Relaxed structures from a DFT study of these cases:
- tricarbonyl(trimethylenemethane)ruthenium adsorbed on a full inhibitor layer of pyridine (bound by pyridine + H* → C5H6N*; 1.4 per nm²) on amorphous TiO2 with 4.1 OH per nm²
- the reaction O-H* + Ru(tmm)(CO)3 → O-Ru(CO)3(tmm·H)* (Ru(tmm)(CO)3 = tricarbonyl(trimethylenemethane)ruthenium) at a full inhibitor layer of pyridine (bound by pyridine + H* → C5H6N*; 1.4 per nm²) on amorphous TiO2 with 4.1 OH per nm²
- the reaction Ru(tmm)(CO)3 → Ru(tmm)(CO)2* + CO (Ru(tmm)(CO)3 = tricarbonyl(trimethylenemethane)ruthenium) at a full inhibitor layer of pyridine (bound by pyridine + H* → C5H6N*; 1.4 per nm²) on amorphous TiO2 with 4.1 OH per nm²
- the reaction [C5H6N]* + Ru(tmm)(CO)3 → [C5H6N]Ru(tmm)(CO)2* + CO (Ru(tmm)(CO)3 = tricarbonyl(trimethylenemethane)ruthenium) at a full inhibitor layer of pyridine (bound by pyridine + H* → C5H6N*; 1.4 per nm²) on amorphous TiO2 with 4.1 OH per nm²
- tricarbonyl(trimethylenemethane)ruthenium adsorbed on a full inhibitor layer of pyridine (bound by pyridine + H* → C5H6N*; 1.4 per nm²), less one molecule per cell, on amorphous TiO2 with 4.1 OH per nm²
- the reaction O-H* + Ru(tmm)(CO)3 → O-Ru(CO)3(tmm·H)* (Ru(tmm)(CO)3 = tricarbonyl(trimethylenemethane)ruthenium) at a full inhibitor layer of pyridine (bound by pyridine + H* → C5H6N*; 1.4 per nm²), less one molecule per cell, on amorphous TiO2 with 4.1 OH per nm²
- the reaction Ru(tmm)(CO)3 → Ru(tmm)(CO)2* + CO (Ru(tmm)(CO)3 = tricarbonyl(trimethylenemethane)ruthenium) at a full inhibitor layer of pyridine (bound by pyridine + H* → C5H6N*; 1.4 per nm²), less one molecule per cell, on amorphous TiO2 with 4.1 OH per nm²
- the reaction [C5H6N]* + Ru(tmm)(CO)3 → [C5H6N]Ru(tmm)(CO)2* + CO (Ru(tmm)(CO)3 = tricarbonyl(trimethylenemethane)ruthenium) at a full inhibitor layer of pyridine (bound by pyridine + H* → C5H6N*; 1.4 per nm²), less one molecule per cell, on amorphous TiO2 with 4.1 OH per nm²

They can include metastable forms and reference structures, such as a clean host or a free molecule. Learned potentials proposed many of the starting structures, and made any amorphous part.

A slab (C12H17NO78RuTi36), relaxed in r2SCAN+rVV10 with the first 47 atoms held:
145
Lattice="13 0 0 -6.5 11.2583 0 0 0 30" pbc="T T F"
O 7.145 3.862 6
O -3.152 5.491 6.403
O 4.19 3.112 6.476
O 3.922 0.177 6.751
Ti 8.773 4.061 6.781
O -2.293 8.465 6.923
O 9.6 2.466 7.042
Ti 5.65 3.967 7.07
Ti -2.344 6.75 7.475
Ti 3.905 1.723 7.724
O 5.365 5.664 7.66
Ti -2.189 10.043 7.885
O -0.652 6.258 7.987
Ti 9.406 1.253 8.396
O 8.118 4.448 8.43
O 4.618 8.38 8.356
O 4.009 11.092 8.418
O 5.609 2.754 8.466
O 7.615 0.843 8.588
O 2.293 1.978 8.579
O -0.467 9.516 8.633
O -3.709 9.711 8.83
Ti 5.281 6.845 9.042
O 4.681 0.531 9.054
O -3.212 6.684 9.059
O 7.301 7.459 9.077
O 1.489 4.777 9.332
O 6.505 10.214 9.357
Ti 4.756 9.804 9.48
Ti 6.247 1.338 9.596
Ti 8.244 5.801 9.605
Ti 0.101 5.889 9.558
Ti -5.105 9.102 9.731
O 9.809 2.031 9.945
O 3.756 6.204 9.909
Ti 1.299 1.832 10.098
Ti 0.307 9.35 10.187
O 2.165 9.78 10.227
O -0.526 1.768 10.281
O 6.402 5.481 10.282
O 0.693 7.411 10.531
Ti 2.87 4.807 10.566
O -1.097 5.112 10.661
O 4.293 3.589 10.766
O 5.373 8.192 10.752
O -0.17 11.157 10.923
O 1.778 0.325 10.963
O 6.78 2.572 11.07
Ti 10.992 1.432 11.207
O 8.89 5.046 11.159
O 1.806 3.077 11.349
O -1.378 8.984 11.303
O 4.387 10.727 11.273
Ti 5.809 4.259 11.442
O -4.392 8.742 11.425
Ti -2.46 4.955 11.83
Ti 2.675 10.139 11.964
O 10.676 3.069 12.14
O 1.956 5.513 12.102
O 8.761 0.726 12.151
Ti 1.512 7.298 12.289
Ti -2.853 8.578 12.334
O 4.686 5.578 12.373
Ti 5.08 7.501 12.366
O 3.125 8.117 12.353
O 0.932 9.347 12.429
O -2.45 6.773 12.524
Ti -0.737 10.404 12.635
Ti 2.153 0.089 12.726
Ti 7.452 1.849 12.678
O -2.699 10.601 12.749
O 6.814 6.962 12.966
O 11.912 1.237 13.078
Ti 1.86 3.395 13.213
O 6.345 3.88 13.314
O 6.257 0.748 13.471
O 5.452 8.917 13.527
O 2.129 1.644 13.613
O -5.571 10.317 13.58
O -2.217 4.758 13.774
O 0.47 6.875 13.843
Ti -1.452 2.994 13.871
H 0.203 5.943 13.921
Ti 5.437 10.814 13.936
O 0.264 3.695 13.98
Ti 7.302 8.335 14.001
O -1.133 9.2 14.042
O 3.457 10.473 13.977
O 8.392 2.596 14.132
O -3.775 8.19 14.067
O 3.241 4.02 14.229
Ti 4.779 4.934 14.192
Ti -2.943 6.423 14.419
O 4.374 6.651 14.689
H 7.125 0.37 14.969
O 8.506 5.602 15.012
Ti 7.491 4.136 15.055
Ti -0.327 8.216 15.31
O 1.4 8.895 15.314
O 10.793 2.477 15.4
O -1.67 6.842 15.545
O 7.863 0.348 15.607
Ti 2.717 10.059 15.596
O 5.765 11.118 15.563
O 5.853 4.58 15.692
O 6.786 8.045 15.706
Ti 9.082 1.877 15.8
H -3.868 9.855 15.922
H -1.64 10.935 15.905
Ti 5.037 7.589 16.12
C 3.988 0.262 16.154
C -3.732 10.9 16.17
H -5.831 11.237 16.199
O 3.944 8.968 16.424
N 1.641 0.335 16.501
C 4.077 1.62 16.478
H 5.035 2.127 16.466
O 8.165 3.19 16.546
H 10.862 0.328 16.708
O 9.886 0.358 16.776
C 1.705 1.661 16.794
H 0.753 2.173 16.831
C 2.936 2.319 16.802
O 0.986 6.409 16.755
O -0.789 8.98 16.913
H 2.96 3.373 17.038
C 1.534 5.499 17.13
H -1.5 8.6 17.436
H 5.408 5.672 17.46
O 4.987 6.537 17.586
H 7.764 8.88 17.823
H 5.6 10.141 17.792
C -5.068 9.273 18.821
C 5.823 10.481 18.796
Ru 1.321 0.274 18.964
H 5.013 10.97 19.324
H -4.245 8.844 19.379
C 3.124 0.556 19.468
C 0.659 1.956 19.535
C 6.828 9.809 19.543
O 4.203 0.678 19.839
O 0.226 2.924 19.974
C -5.785 10.506 20.746
H -4.957 10.12 21.329
H 6.45 11.027 21.31

A slab (C11H17NO77RuTi36), relaxed in r2SCAN+rVV10 with the first 47 atoms held:
143
Lattice="13 0 0 -6.5 11.2583 0 0 0 30" pbc="T T F"
O 7.145 3.862 6
O -3.152 5.491 6.403
O 4.19 3.112 6.476
O 3.922 0.177 6.751
Ti 8.773 4.061 6.781
O -2.293 8.465 6.923
O 9.6 2.466 7.042
Ti 5.65 3.967 7.07
Ti -2.344 6.75 7.475
Ti 3.905 1.723 7.724
O 5.365 5.664 7.66
Ti -2.189 10.043 7.885
O -0.652 6.258 7.987
Ti 9.406 1.253 8.396
O 8.118 4.448 8.43
O 4.618 8.38 8.356
O 4.009 11.092 8.418
O 5.609 2.754 8.466
O 7.615 0.843 8.588
O 2.293 1.978 8.579
O -0.467 9.516 8.633
O -3.709 9.711 8.83
Ti 5.281 6.845 9.042
O 4.681 0.531 9.054
O -3.212 6.684 9.059
O 7.301 7.459 9.077
O 1.489 4.777 9.332
O 6.505 10.214 9.357
Ti 4.756 9.804 9.48
Ti 6.247 1.338 9.596
Ti 8.244 5.801 9.605
Ti 0.101 5.889 9.558
Ti -5.105 9.102 9.731
O 9.809 2.031 9.945
O 3.756 6.204 9.909
Ti 1.299 1.832 10.098
Ti 0.307 9.35 10.187
O 2.165 9.78 10.227
O -0.526 1.768 10.281
O 6.402 5.481 10.282
O 0.693 7.411 10.531
Ti 2.87 4.807 10.566
O -1.097 5.112 10.661
O 4.293 3.589 10.766
O 5.373 8.192 10.752
O -0.17 11.157 10.923
O 1.778 0.325 10.963
O 6.782 2.571 11.066
Ti 10.991 1.43 11.207
O 8.893 5.049 11.159
O 1.806 3.077 11.348
O -1.378 8.986 11.303
O 4.386 10.726 11.274
Ti 5.811 4.258 11.44
O -4.391 8.741 11.427
Ti -2.458 4.955 11.833
Ti 2.672 10.138 11.967
O 10.679 3.069 12.14
O 1.955 5.512 12.105
O 8.762 0.727 12.153
Ti 1.51 7.298 12.295
Ti -2.851 8.579 12.335
O 4.69 5.575 12.372
Ti 5.083 7.498 12.365
O 3.123 8.113 12.354
O 0.931 9.352 12.436
O -2.443 6.773 12.531
Ti -0.742 10.418 12.626
Ti 2.147 0.091 12.727
Ti 7.456 1.856 12.677
O -2.702 10.608 12.741
O 6.82 6.963 12.963
O 11.903 1.229 13.081
Ti 1.861 3.398 13.212
O 6.359 3.88 13.309
O 6.256 0.759 13.466
O 5.454 8.914 13.523
O 2.125 1.646 13.613
O -5.572 10.318 13.586
O -2.217 4.755 13.779
Ti -1.453 2.989 13.873
O 0.48 6.894 13.862
Ti 5.424 10.805 13.937
O 0.263 3.685 13.976
H 0.212 5.964 13.952
Ti 7.309 8.336 13.998
O -1.145 9.219 14.032
O 3.444 10.453 13.983
O 8.401 2.593 14.133
O -3.767 8.189 14.072
O 3.256 4.012 14.218
Ti 4.79 4.93 14.19
Ti -2.929 6.423 14.426
O 4.392 6.645 14.69
H 7.127 0.37 14.958
O 8.52 5.603 15.018
Ti 7.506 4.134 15.055
Ti -0.358 8.251 15.314
O 10.796 2.463 15.404
O 1.39 8.86 15.39
O -1.64 6.836 15.547
O 7.863 0.339 15.597
Ti 2.712 10.04 15.611
O 5.751 11.101 15.567
O 5.867 4.572 15.69
O 6.794 8.045 15.7
Ti 9.084 1.865 15.801
H -3.797 9.936 15.941
H -1.637 11.153 15.976
Ti 5.05 7.581 16.125
C 3.95 0.424 16.206
C -3.73 10.985 16.197
H -5.853 11.204 16.199
O 3.956 8.963 16.423
N 1.599 0.347 16.515
C 3.944 1.786 16.528
H 4.867 2.354 16.526
O 8.174 3.183 16.546
H 10.852 0.306 16.725
O 9.876 0.34 16.783
C 1.571 1.673 16.813
H 0.584 2.116 16.847
C 2.753 2.411 16.834
O -0.863 9.023 16.898
H 2.71 3.466 17.066
H -1.564 8.638 17.431
H 5.465 5.677 17.473
O 5.039 6.539 17.596
H 7.753 8.867 17.793
H 5.567 10.093 17.802
C -5.079 9.244 18.797
C 5.792 10.418 18.81
Ru 1.269 0.238 18.981
H -4.246 8.817 19.342
H 4.978 10.88 19.354
C 3.071 0.55 19.474
C 6.814 9.746 19.536
C 0.58 1.894 19.596
O 4.15 0.686 19.842
O 0.136 2.845 20.06
C -5.8 10.426 20.75
H -4.96 10.043 21.316
H 6.432 10.922 21.331
